Relaxed surfaces of Hf3B3N (R-3m)

Miller indices refer to the conventional cell with roughly a = 3.2 Å, c = 54.8 Å. A slab's termination, or an adsorbate's site, needn't be the most stable one. Unless it was free, the lattice is the bulk crystal's, which may come from another functional.

A (0001) slab (6 B, 6 Hf and 2 N atoms), relaxed in r2SCAN:
14
Lattice="3.1654 0 0 -1.5827 2.7413 0 0 0 30.6601" pbc="T T F"
Hf 0 0 7.542
N 1.583 0.914 8.762
Hf 0 1.828 10.133
B 0 0 11.855
B 1.583 0.914 11.881
Hf 0 1.828 13.594
B 0 0 15.33
B 1.583 0.914 15.331
Hf 0 1.828 17.066
B 0 0 18.779
B 1.583 0.914 18.805
Hf 0 1.828 20.528
N 0 0 21.898
Hf 1.583 0.914 23.118

A (0 1 -1 14) slab (30 B, 30 Hf and 10 N atoms), relaxed in r2SCAN:
70
Lattice="3.1654 0 0 0 22.2805 0 0 0 25.215" pbc="T T F"
B 0 10.519 7.705
N 0 14 7.687
Hf 1.583 12.339 7.839
Hf 1.583 15.474 7.76
B 1.583 6.141 7.926
B 0 1.729 8.097
Hf 0 7.967 8.092
B 1.583 9.888 8.196
Hf 1.583 3.571 8.29
N 1.583 19.869 8.303
Hf 0 18.394 8.401
B 0 5.526 8.454
B 1.583 1.13 8.618
Hf 0 21.506 8.55
B 1.583 8.867 9.824
B 0 4.454 10.002
N 1.583 12.401 10.029
Hf 0 13.987 10.018
Hf 0 10.768 10.099
B 1.583 0.092 10.227
Hf 1.583 6.387 10.331
Hf 0 1.988 10.518
B 0 8.299 10.532
Hf 1.583 16.643 10.584
N 0 18.245 10.586
B 1.583 3.912 10.733
Hf 1.583 19.903 10.691
B 0 21.807 10.935
B 0 7.288 12.065
B 1.583 2.877 12.246
Hf 1.583 9.194 12.332
Hf 1.583 12.399 12.309
N 0 10.843 12.367
B 0 20.773 12.449
Hf 0 4.802 12.511
Hf 1.583 0.41 12.704
B 1.583 6.719 12.766
N 1.583 16.649 12.848
Hf 0 15.093 12.906
Hf 0 18.298 12.883
B 0 2.335 12.969
B 1.583 20.205 13.15
B 1.583 5.685 14.28
B 0 1.3 14.482
Hf 0 7.589 14.524
N 1.583 9.248 14.629
Hf 0 10.849 14.631
Hf 1.583 3.223 14.697
B 1.583 19.194 14.683
Hf 0 21.105 14.884
B 0 5.12 14.988
Hf 1.583 16.724 15.116
B 1.583 0.758 15.213
Hf 1.583 13.505 15.197
N 0 15.091 15.186
B 0 18.625 15.391
B 0 4.082 16.597
Hf 1.583 5.986 16.665
Hf 1.583 9.098 16.814
B 1.583 21.967 16.761
Hf 0 1.641 16.925
N 0 7.623 16.912
B 0 17.604 17.019
B 1.583 3.482 17.118
Hf 1.583 19.525 17.123
B 0 21.351 17.289
Hf 0 15.153 17.376
Hf 0 12.018 17.455
N 1.583 13.493 17.528
B 1.583 16.973 17.51

A (0 1 -1 17) slab (30 B, 30 Hf and 10 N atoms), relaxed in r2SCAN:
70
Lattice="3.1654 0 0 1.5827 23.9598 0 0 0 24.4573" pbc="T T F"
Hf 3.165 8.149 7.506
N 1.583 9.615 7.479
B 3.165 13.749 7.653
Hf 3.165 11.224 7.876
B 1.583 18.149 7.904
Hf 1.583 15.56 8.022
B 1.583 13.103 8.111
B 3.165 22.52 8.122
Hf 3.165 19.953 8.25
Hf 3.165 0.35 8.419
N 1.583 2.004 8.421
B 3.165 17.491 8.372
Hf 3.165 3.478 8.595
B 1.583 21.846 8.56
Hf 1.583 6.178 9.48
N 3.165 7.761 9.578
B 1.583 11.915 9.628
B 3.165 16.273 9.81
Hf 1.583 9.426 9.86
Hf 3.165 13.773 10.088
B 1.583 20.678 10.058
B 3.165 11.293 10.282
Hf 1.583 18.165 10.324
B 1.583 15.663 10.486
Hf 3.165 22.544 10.535
N 3.165 0.21 10.617
B 3.165 20.046 10.709
Hf 1.583 1.782 10.755
Hf 3.165 4.369 11.545
N 1.583 5.956 11.667
B 3.165 10.109 11.682
Hf 3.165 7.609 11.868
B 1.583 14.488 11.892
Hf 1.583 11.992 12.117
B 3.165 18.887 12.122
B 1.583 9.482 12.335
Hf 3.165 16.378 12.34
B 3.165 13.881 12.565
Hf 1.583 20.76 12.589
B 1.583 18.261 12.775
N 3.165 22.413 12.791
Hf 3.165 0.041 12.913
Hf 1.583 2.628 13.702
B 1.583 8.324 13.748
N 3.165 4.2 13.84
Hf 1.583 5.825 13.922
B 3.165 12.706 13.971
Hf 3.165 10.205 14.133
B 1.583 17.076 14.175
B 3.165 7.691 14.399
Hf 1.583 14.596 14.369
B 1.583 12.096 14.647
Hf 3.165 18.943 14.597
B 3.165 16.454 14.829
N 1.583 20.609 14.879
Hf 3.165 22.192 14.977
Hf 3.165 0.931 15.863
B 3.165 6.524 15.897
N 1.583 2.406 16.036
Hf 3.165 4.06 16.038
B 1.583 10.879 16.085
Hf 1.583 8.416 16.207
B 1.583 5.85 16.335
B 3.165 15.266 16.346
Hf 3.165 12.81 16.435
B 3.165 10.22 16.554
Hf 1.583 17.146 16.581
B 1.583 14.62 16.804
N 3.165 18.754 16.979
Hf 1.583 20.221 16.951

A (0 1 -1 11) slab (30 B, 30 Hf and 10 N atoms), relaxed in r2SCAN with the first 28 atoms held:
70
Lattice="3.1654 0 0 1.5827 20.8278 0 0 0 27.0639" pbc="T T F"
B 3.165 9.807 11.565
Hf 1.583 11.765 11.601
B 3.165 13.701 11.624
B 1.583 5.464 12.302
Hf 3.165 7.4 12.325
B 1.583 9.359 12.361
Hf 1.583 17.984 12.941
Hf 1.583 3.055 13.061
B 3.165 4.989 13.083
N 3.165 16.438 13.132
N 3.165 1.405 13.195
B 3.165 12.854 13.244
Hf 1.583 14.788 13.266
Hf 3.165 20.686 13.386
B 1.583 8.484 13.966
Hf 3.165 10.442 14.002
B 1.583 12.378 14.025
B 3.165 4.141 14.703
Hf 1.583 6.077 14.726
B 3.165 8.036 14.762
Hf 3.165 16.661 15.342
Hf 3.165 1.732 15.462
B 1.583 3.666 15.484
N 1.583 15.115 15.533
N 1.583 0.082 15.596
B 1.583 11.531 15.645
Hf 3.165 13.465 15.667
Hf 1.583 19.363 15.787
B 1.583 8.15 7.606
Hf 3.165 9.939 7.623
B 3.165 7.628 8.199
N 3.165 19.078 8.223
Hf 1.583 20.564 8.171
N 3.165 4.098 8.297
Hf 1.583 5.74 8.351
Hf 1.583 17.446 8.522
Hf 1.582 2.642 8.56
B 3.165 15.589 8.552
B 1.583 15.017 9.105
B 1.583 11.13 9.164
Hf 3.165 13.126 9.247
B 3.165 6.792 9.914
B 3.165 10.678 9.946
Hf 1.583 8.739 9.968
Hf 3.165 19.317 10.54
Hf 3.165 4.405 10.668
B 1.583 6.319 10.684
N 1.583 17.727 10.688
N 1.583 2.745 10.759
Hf 3.166 1.163 10.917
B 1.583 14.192 10.852
Hf 3.166 16.11 10.907
B 3.166 7.183 16.384
Hf 1.583 9.134 16.363
B 3.165 11.073 16.415
B 1.583 2.774 17.18
Hf 3.165 4.702 17.152
B 1.582 6.743 17.185
Hf 1.583 15.227 17.745
Hf 1.583 0.378 17.801
B 3.165 2.227 17.788
Hf 1.583 12.145 17.974
N 3.165 13.781 18.029
B 3.165 10.276 18.125
Hf 3.164 18.093 18.135
N 1.582 19.573 18.1
B 1.583 9.766 18.721
Hf 3.165 7.956 18.769
B 1.583 5.896 18.862
B 3.166 5.671 19.299
